Relaxed structures: Ag3Sn with Pt on 4 of 18 Ag sites and Bi on 1 of 6 Sn sites

The cell and atoms relaxed within their starting symmetry. The learned potential PET-MAD chose the sites of any additives.

The crystal (Ag14BiPt4Sn5), relaxed in r2SCAN:
24
Lattice="7.0524 0.2342 -0.2365 3.4592 7.3846 0.4694 0.3307 2.4231 8.8829" pbc="T T T"
Ag 2.503 3.376 0.933
Pt 0.751 0.721 1.304
Sn 6.592 3.416 1.27
Pt 4.634 1.477 1.566
Sn 9.312 6.372 1.826
Ag 6.344 6.198 2.454
Ag 4.246 3.99 3.173
Sn 2.504 1.595 3.323
Pt 8.32 4.292 3.348
Ag 6.475 2.007 3.753
Ag 4.262 6.664 4.268
Ag 8.273 7.066 4.419
Sn 6.272 4.63 5.169
Ag 4.336 2.222 5.667
Ag 3.015 4.677 5.757
Ag 1.393 2.422 6.096
Ag 6.208 7.298 6.421
Bi 2.905 7.359 7.076
Ag 7.945 5.172 7.503
Ag 6.295 2.877 7.766
Ag 4.969 5.32 7.939
Sn 3.19 3.053 8.449
Pt 7.817 7.962 8.711
Ag 4.958 7.99 9.142
